Relaxed surfaces of FeSi (P213)

Miller indices refer to the conventional cell with roughly a = 4.4 Å. A slab's termination, or an adsorbate's site, needn't be the most stable one. Unless it was free, the lattice is the bulk crystal's, which may come from another functional.

A (100) slab (12 Fe and 12 Si atoms), relaxed in PBEsol:
24
Lattice="4.4034 0 0 0 4.4034 0 0 0 26.1449" pbc="T T F"
Si 1.697 1.809 7.207
Fe 3.901 2.647 7.248
Si 3.991 0.435 7.835
Fe 1.725 3.967 8.071
Fe 2.693 1.687 9.324
Si 0.425 2.608 9.355
Si 2.609 3.98 10.162
Fe 0.497 0.493 10.271
Fe 3.91 2.693 11.479
Si 1.792 1.797 11.567
Si 3.997 0.4 12.37
Fe 1.705 3.904 12.473
Fe 2.698 1.702 13.672
Si 0.406 2.602 13.775
Si 2.612 3.998 14.578
Fe 0.493 0.491 14.666
Fe 3.906 2.694 15.874
Si 1.795 1.778 15.983
Si 3.978 0.407 16.79
Fe 1.71 3.889 16.821
Fe 2.678 1.765 18.074
Si 0.412 2.637 18.31
Fe 0.503 0.445 18.897
Si 2.706 4.011 18.938

A (110) slab (16 Fe and 16 Si atoms), relaxed in PBEsol:
32
Lattice="4.4034 0 0 0 6.2273 0 0 0 26.171" pbc="T T F"
Si 1.75 0.178 7.107
Fe 3.935 0.72 7.704
Si 2.641 2.571 7.66
Fe 0.471 3.047 8.358
Fe 2.681 4.711 8.5
Si 0.43 5.225 9.022
Fe 1.702 0.888 9.283
Si 3.982 1.535 9.795
Si 1.806 3.14 10.155
Fe 3.929 3.824 10.736
Si 2.599 5.634 10.736
Fe 0.491 6.221 11.457
Fe 2.693 1.566 11.632
Si 0.409 2.132 12.298
Fe 1.711 3.975 12.307
Si 3.997 4.666 12.876
Si 1.795 0.005 13.295
Fe 3.913 0.695 13.864
Si 2.61 2.539 13.873
Fe 0.491 3.105 14.539
Fe 2.693 4.677 14.714
Fe 1.727 0.846 15.435
Si 0.398 5.263 15.435
Si 4.008 1.53 16.016
Si 1.78 3.136 16.376
Fe 3.903 3.782 16.888
Si 2.632 5.672 17.149
Fe 0.479 6.186 17.671
Fe 2.673 1.623 17.813
Si 0.439 2.099 18.511
Fe 1.733 3.951 18.467
Si 3.951 4.492 19.064

A (201) slab (24 Fe and 24 Si atoms), relaxed in PBEsol:
48
Lattice="4.4034 0 0 0 9.8462 0 0 0 24.6125" pbc="T T F"
Si 2.631 3.396 7.069
Fe 1.747 8.313 7.215
Si 1.745 0.806 7.296
Fe 2.7 5.668 7.382
Si 4.002 9.082 7.367
Si 0.46 6.448 7.527
Fe 0.451 4.13 7.588
Fe 3.893 1.629 7.708
Si 2.607 7.324 9.037
Fe 1.706 2.27 9.092
Fe 2.68 9.626 9.204
Si 1.79 4.745 9.29
Si 3.992 3.124 9.406
Fe 0.49 8.092 9.538
Si 0.395 0.527 9.643
Fe 3.939 5.587 9.611
Si 2.603 1.423 11.018
Fe 2.697 3.72 11.143
Fe 1.709 6.226 11.057
Si 1.797 8.684 11.268
Si 3.998 7.069 11.367
Fe 0.494 2.188 11.497
Si 0.406 4.48 11.629
Fe 3.912 9.524 11.596
Fe 1.711 0.322 13.017
Si 2.608 5.366 12.983
Fe 2.696 7.658 13.116
Si 1.796 2.778 13.245
Si 3.998 1.162 13.345
Fe 0.495 6.126 13.469
Fe 3.91 3.62 13.556
Si 0.402 8.424 13.595
Fe 1.737 4.259 15.002
Si 2.596 9.319 14.969
Fe 2.691 1.754 15.075
Si 1.79 6.722 15.206
Si 3.991 5.101 15.322
Fe 0.479 0.22 15.408
Fe 3.907 7.576 15.52
Si 0.405 2.522 15.575
Fe 1.691 8.217 16.904
Fe 2.652 5.717 17.025
Si 2.662 3.399 17.086
Si 1.8 0.764 17.246
Fe 0.498 4.178 17.231
Si 3.946 9.04 17.317
Fe 3.948 1.533 17.398
Si 0.429 6.451 17.543

A (111) slab (20 Fe and 20 Si atoms), relaxed in PBEsol with the first 16 atoms held:
40
Lattice="6.2273 0 0 3.1136 5.393 0 0 0 26.5655" pbc="T T F"
Fe 5.523 1.391 11.004
Fe 8.489 4.087 11.004
Fe 4.67 5.308 11.004
Si 6.227 3.595 11.869
Fe 3.114 1.798 12.155
Si 4.67 0.245 12.794
Si 0.99 1.226 12.794
Si 3.68 3.922 12.794
Fe 5.375 2.29 13.546
Fe 7.784 3.51 13.546
Fe 5.523 4.986 13.546
Si 3.114 1.798 14.411
Fe 0 0 14.697
Si 6.794 2.125 15.336
Si 4.67 3.84 15.336
Si 7.217 4.821 15.336
Fe 0 0 7.214
Si 6.799 2.061 7.757
Si 4.613 3.867 7.757
Si 7.27 4.858 7.757
Fe 2.308 0.551 8.478
Fe 4.596 1.723 8.478
Fe 2.437 3.119 8.478
Si 0 0 9.35
Fe 6.227 3.595 9.593
Si 3.685 0.319 10.271
Si 1.547 2.042 10.271
Si 4.109 3.032 10.271
Fe 2.284 0.501 16.101
Fe 4.652 1.728 16.101
Fe 2.405 3.165 16.101
Si 0 0 16.894
Fe 6.227 3.595 17.117
Si 3.67 0.344 18.043
Si 1.576 2.043 18.043
Si 4.095 3.006 18.043
Fe 5.621 1.402 18.529
Fe 8.43 4.167 18.529
Fe 4.631 5.217 18.529
Si 6.227 3.595 19.379

A (210) slab (24 Fe and 24 Si atoms), relaxed in PBEsol:
48
Lattice="4.4034 0 0 0 9.8462 0 0 0 26.3138" pbc="T T F"
Si 2.651 1.35 7.301
Si 1.724 5.129 7.761
Fe 0.438 1.732 7.953
Fe 1.751 9.283 8.171
Fe 3.938 5.517 8.503
Fe 2.719 3.212 8.631
Si 3.981 9.581 8.659
Si 2.614 7.311 8.91
Si 0.459 3.514 9.33
Si 1.79 1.195 9.681
Fe 0.501 7.661 9.864
Fe 1.688 5.28 10.055
Fe 3.915 1.662 10.436
Fe 2.701 9.074 10.536
Si 3.962 5.745 10.741
Si 2.6 3.4 11.007
Si 0.41 9.406 11.339
Si 1.795 7.091 11.616
Fe 0.487 3.723 11.858
Fe 1.711 1.306 11.963
Fe 3.91 7.56 12.395
Fe 2.695 5.152 12.513
Si 4 1.785 12.718
Si 2.604 9.295 12.976
Si 0.403 5.475 13.338
Si 1.799 3.139 13.596
Fe 0.493 9.617 13.801
Fe 1.708 7.21 13.919
Fe 3.912 3.617 14.351
Fe 2.689 1.2 14.455
Si 3.996 7.679 14.698
Si 2.612 5.363 14.975
Si 0.398 1.523 15.307
Si 1.76 9.025 15.573
Fe 0.499 5.696 15.778
Fe 1.713 3.261 15.877
Fe 3.89 9.489 16.259
Fe 2.702 7.108 16.45
Si 3.991 3.728 16.633
Si 2.661 1.409 16.984
Si 0.413 7.458 17.404
Fe 0.517 1.711 17.682
Si 1.779 5.189 17.655
Fe 1.737 9.252 17.81
Fe 3.952 5.487 18.142
Fe 2.64 3.191 18.361
Si 3.925 9.64 18.552
Si 0.45 3.573 19.013

A (221) slab (28 Fe and 28 Si atoms), relaxed in PBEsol with the first 21 atoms held:
56
Lattice="6.2273 0 0 3.1136 9.3409 0 0 0 24.1519" pbc="T T F"
Fe 5.523 2.644 10.477
Si 6.227 5.001 10.709
Si 4.104 8.162 10.776
Fe 1.557 1.224 10.879
Si 7.784 7.217 11.044
Fe 5.375 0.049 11.211
Fe 3.114 3.349 11.473
Si 3.68 5.567 11.51
Fe 5.523 6.795 11.945
Si 0.99 2.972 12.244
Si 6.227 9.152 12.177
Fe 7.784 5.375 12.346
Si 4.67 2.028 12.511
Fe 5.375 4.201 12.679
Fe 3.114 7.5 12.941
Si 0.567 0.378 12.978
Fe 2.409 1.606 13.412
Si 3.114 3.963 13.645
Si 7.217 7.124 13.712
Fe 4.67 0.186 13.814
Si 4.67 6.18 13.979
Fe 6.216 0.379 7.179
Si 6.784 2.533 7.209
Fe 2.512 3.615 7.727
Si 3.019 5.881 7.746
Si 7.258 9.301 7.859
Fe 4.579 2.261 8.048
Si 4.596 8.342 8.121
Fe 2.29 1.159 8.243
Fe 6.293 4.359 8.562
Si 6.782 6.546 8.588
Fe 8.597 7.768 8.923
Si 6.213 0.856 9.265
Si 4.165 4.116 9.261
Fe 4.649 6.454 9.348
Si 1.563 3.077 9.643
Fe 2.263 5.245 9.799
Fe 6.227 8.528 9.988
Si 3.687 1.406 10.058
Fe 5.407 8.374 14.162
Fe 6.224 2.295 14.328
Si 6.771 4.555 14.477
Fe 2.432 5.761 14.819
Si 3.089 8.113 15.034
Si 4.08 1.971 15.307
Fe 4.669 4.288 15.309
Si 1.572 1.036 15.582
Fe 2.181 3.218 15.562
Fe 6.271 6.484 15.829
Si 6.796 8.725 16.113
Fe 5.605 0.569 16.248
Si 6.234 2.884 16.531
Si 4.14 6.082 16.645
Fe 4.598 8.375 16.593
Si 7.87 5.089 16.842
Fe 8.493 7.306 16.903
